Relaxed surfaces of NaGaGeO4 (Pna21)

Miller indices refer to the conventional cell with roughly a = 10.0 Å, b = 7.5 Å, c = 5.4 Å. A slab's termination, or an adsorbate's site, needn't be the most stable one. Unless it was free, the lattice is the bulk crystal's, which may come from another functional.

A (100) slab (8 Ga, 8 Ge, 8 Na and 32 O atoms), relaxed in r2SCAN:
56
Lattice="5.2798 0 0 0 7.5054 0 0 0 33.5595" pbc="T T F"
O 2.073 0.512 7.292
Ga 3.695 0.184 7.923
O 4.786 1.576 7.867
Na 3.933 3.782 7.861
O 1.657 3.397 8.034
Ge 1.241 1.762 8.24
O 4.119 6.062 8.54
O 1.607 1.4 9.94
Na 1.365 3.852 10.307
Ge 3.854 5.911 10.294
O 2.15 6.019 10.646
O 4.344 4.282 10.705
Ga 1.23 0.036 11.078
O 4.703 7.197 11.087
O 2.099 3.39 12.43
Ga 3.889 3.774 12.441
O 1.659 0.512 12.832
O 4.807 2.291 12.967
Na 3.973 0.116 13.213
Ge 1.241 2.167 13.309
O 4.199 5.235 13.515
O 1.571 2.139 15.025
Ge 3.876 5.202 15.231
Na 1.34 7.268 15.348
O 2.166 5.081 15.591
O 4.307 6.859 15.702
Ga 1.247 3.589 16.109
O 4.733 3.973 16.104
O 2.094 0.22 17.455
Ga 3.887 7.342 17.45
O 1.667 3.107 17.858
O 4.806 1.328 17.969
Na 3.98 3.515 18.211
Ge 1.236 1.45 18.328
O 4.211 5.892 18.534
O 1.559 1.483 20.044
Ge 3.881 5.92 20.25
Na 1.333 3.868 20.347
O 2.167 6.043 20.593
O 4.299 4.265 20.727
Ga 1.249 0.021 21.118
O 4.739 7.142 21.129
O 2.063 3.445 22.472
Ga 3.87 3.789 22.482
O 1.704 0.529 22.855
O 4.79 2.266 22.914
Na 4.005 0.1 23.252
Ge 1.214 2.159 23.266
O 4.247 5.153 23.62
O 1.479 2.31 25.019
Ge 3.881 5.515 25.32
O 4.297 7.149 25.525
Ga 1.055 3.936 25.636
Na 1.293 0.029 25.698
O 2.146 5.329 25.693
O 4.713 4.265 26.267

A (011) slab (12 Ga, 12 Ge, 12 Na and 48 O atoms), relaxed in r2SCAN with the first 28 atoms held:
84
Lattice="9.1765 0 0 0 10.0378 0 0 0 26.7479" pbc="T T F"
O 6.009 6.337 11.728
O 1.421 8.719 11.728
O 6.797 1.318 12.283
O 2.209 3.701 12.283
Na 8.273 6.095 12.314
Na 3.685 8.962 12.314
Ga 8.545 1.841 12.389
Ga 3.957 3.178 12.389
O 4.111 1.43 13.013
O 8.699 3.588 13.013
Ge 5.123 5.98 13.197
O 3.626 6.856 13.191
O 8.215 8.201 13.191
Ge 0.534 9.077 13.197
O 0.372 0.755 13.481
O 4.961 4.264 13.481
Ge 5.715 0.961 13.613
Ge 1.126 4.058 13.613
O 0.914 5.774 13.862
O 5.502 9.283 13.862
Ga 2.281 6.86 14.437
Ga 6.869 8.196 14.437
O 6.229 6.449 14.504
O 1.641 8.607 14.504
Na 2.443 1.076 14.668
Na 7.031 3.943 14.668
O 6.225 1.837 15.02
O 1.637 3.182 15.02
Na 1.773 7.256 6.994
Na 6.361 7.801 6.994
O 8.735 6.84 7.248
O 4.147 8.217 7.248
O 0.626 1.221 8.05
O 5.215 3.798 8.05
Ga 2.245 1.696 8.585
Ga 6.833 3.323 8.585
Ge 8.182 6.154 8.698
Ge 3.594 8.903 8.698
O 3.654 0.663 8.823
O 7.076 1.569 8.824
O 2.488 3.45 8.824
O 8.242 4.356 8.823
O 6.493 6.581 8.863
O 1.905 8.475 8.863
Ge 8.644 0.947 9.345
Ge 4.056 4.072 9.345
O 3.79 5.72 9.781
O 8.378 9.337 9.781
Ga 5.231 6.821 10.133
Ga 0.643 8.235 10.133
O 9.151 6.509 10.166
O 4.563 8.548 10.166
Na 5.475 0.837 10.31
Na 0.887 4.182 10.31
O 0.073 1.92 10.685
O 4.662 3.099 10.685
O 2.994 6.455 16.094
O 7.582 8.601 16.094
O 3.741 1.225 16.56
O 8.329 3.794 16.56
Na 5.261 5.921 16.59
Na 0.673 9.136 16.59
Ga 5.424 1.906 16.679
Ga 0.836 3.113 16.679
O 1.051 1.408 17.351
O 5.64 3.611 17.351
Ge 2.094 5.862 17.493
O 0.684 6.891 17.507
O 5.272 8.166 17.507
Ge 6.682 9.195 17.493
O 6.509 0.837 17.749
O 1.921 4.182 17.749
Ge 2.703 1.065 18.005
Ge 7.292 3.954 18.005
O 6.997 5.731 18.156
Ga 8.224 6.975 18.165
Ga 3.636 8.082 18.165
O 2.408 9.326 18.156
O 3.243 6.411 18.733
O 7.832 8.646 18.733
Na 8.49 1.152 19.155
Na 3.902 3.867 19.155
O 3.266 1.806 19.391
O 7.854 3.213 19.391

A (210) slab (12 Ga, 12 Ge, 12 Na and 48 O atoms), relaxed in r2SCAN:
84
Lattice="5.2798 0 0 0 18.0577 0 0 0 26.8731" pbc="T T F"
O 4.195 1.456 7.323
Na 4.012 3.632 7.841
O 4.157 11.029 7.878
O 1.994 13.322 7.925
Ga 3.62 12.668 8.223
Na 1.267 8.234 8.28
O 1.8 3.887 8.387
Ge 3.952 0.535 8.679
O 4.342 8.36 8.74
O 4.681 16.928 8.797
O 4.681 13.843 9.046
O 2.254 0.148 9.148
O 4.884 5.482 9.239
Ga 1.101 16.916 9.247
Ge 3.859 9.939 9.252
Ge 1.113 13.719 9.384
Ge 1.311 5.058 9.51
O 2.135 6.629 9.496
O 2.131 9.959 9.57
Ga 3.908 6.878 9.828
Na 1.425 2.201 9.927
O 1.571 15.318 10.005
O 4.548 1.332 10.16
Na 3.864 15.517 10.469
O 4.69 10.599 10.633
O 1.561 12.68 10.698
Ga 1.211 10.862 10.876
O 1.522 4.299 11.101
O 4.155 7.569 11.537
Ga 3.95 0.895 11.821
O 2.155 1.27 12.001
O 4.293 17.143 12.011
Na 1.306 14.525 12.475
Na 3.946 9.745 12.638
O 1.637 10.288 12.581
Ga 1.207 4.854 12.776
O 4.293 14.594 12.918
Ge 3.825 6.641 12.976
O 4.839 1.839 13.121
O 4.699 5.156 13.084
O 2.123 6.372 13.268
Ge 1.286 1.813 13.399
Ge 3.926 16.245 13.474
O 4.763 11.685 13.605
O 2.059 12.902 13.789
O 2.199 16.218 13.753
Ge 1.185 11.416 13.898
O 1.654 3.464 13.956
Ga 3.847 13.204 14.097
Na 1.306 8.313 14.235
O 4.277 7.77 14.292
Na 3.946 3.533 14.399
O 1.653 0.915 14.862
O 4.795 16.787 14.872
Ga 1.31 17.163 15.052
O 1.515 10.489 15.336
O 4.162 13.759 15.772
Ga 3.851 7.196 15.997
O 4.201 5.378 16.175
O 2.05 7.459 16.24
Na 1.224 2.54 16.405
O 1.908 16.725 16.713
O 4.211 2.74 16.868
Na 4.065 15.857 16.946
Ga 1.268 11.179 17.045
O 4.771 8.099 17.303
O 4.775 11.429 17.377
Ge 3.951 13 17.364
Ge 3.753 4.339 17.489
Ga 3.741 1.141 17.626
Ge 1.219 8.119 17.621
O 2.244 12.575 17.634
O 4.894 17.909 17.725
O 2.041 4.215 17.827
O 2.041 1.13 18.076
O 1.702 9.698 18.133
Ge 1.312 17.523 18.194
O 4.44 14.171 18.486
Ga 0.98 5.39 18.65
Na 3.907 9.824 18.593
O 4.634 4.736 18.948
O 1.518 7.029 18.995
Na 1.372 14.426 19.032
O 1.555 16.602 19.55

A (110) slab (8 Ga, 8 Ge, 8 Na and 32 O atoms), relaxed in r2SCAN with the first 21 atoms held:
56
Lattice="5.2798 0 0 0 12.5335 0 0 0 26.5705" pbc="T T F"
O 1.55 8.36 11.325
O 1.656 11.084 11.319
Ge 3.864 1.91 11.423
O 2.153 1.552 11.542
Na 3.969 11.047 11.861
Na 3.969 4.983 12.132
O 1.656 5.513 12.25
O 4.296 2.526 13.032
Na 1.329 3.056 13.15
Na 1.329 9.526 13.421
O 4.793 6.487 13.74
Ge 1.224 6.129 13.858
O 4.296 9.489 13.963
O 4.19 12.213 13.957
O 2.08 7.566 14.316
Ga 3.874 1.417 14.467
Ga 3.874 7.799 14.62
O 2.08 1.644 14.776
O 1.55 4.737 14.861
Ge 3.864 10.857 15.009
O 2.153 10.643 15.319
Na 1.266 5.067 7.497
O 4.789 1.87 7.631
Ge 1.191 1.521 7.848
O 2.103 3.014 7.94
O 4.325 4.862 7.931
O 4.255 7.632 7.956
Ga 3.857 3.164 8.525
Ga 3.749 9.097 8.816
O 2.057 9.607 8.762
O 1.683 0.266 8.908
Ge 3.896 6.212 8.958
O 2.175 6.14 9.291
O 4.788 9.975 9.949
O 4.113 3.262 10.331
Ge 1.219 9.726 10.295
O 4.748 6.373 10.455
Ga 1.226 0.25 10.708
Ga 1.257 6.601 10.84
O 4.708 0.481 10.892
O 4.827 1.905 15.937
Ge 1.252 1.643 16.322
O 4.266 7.752 16.37
O 4.735 10.93 16.499
Ga 1.273 4.771 16.714
Ga 1.274 11.042 16.915
O 4.797 5.004 17.191
O 1.613 0.278 17.308
O 1.712 3.064 17.263
O 2.23 6.046 17.59
Ge 3.941 6.5 17.576
Na 3.93 2.995 17.726
Na 4.001 9.478 18.111
O 1.652 9.842 18.194
Na 1.331 7.723 18.939
O 4.323 7.337 19.028
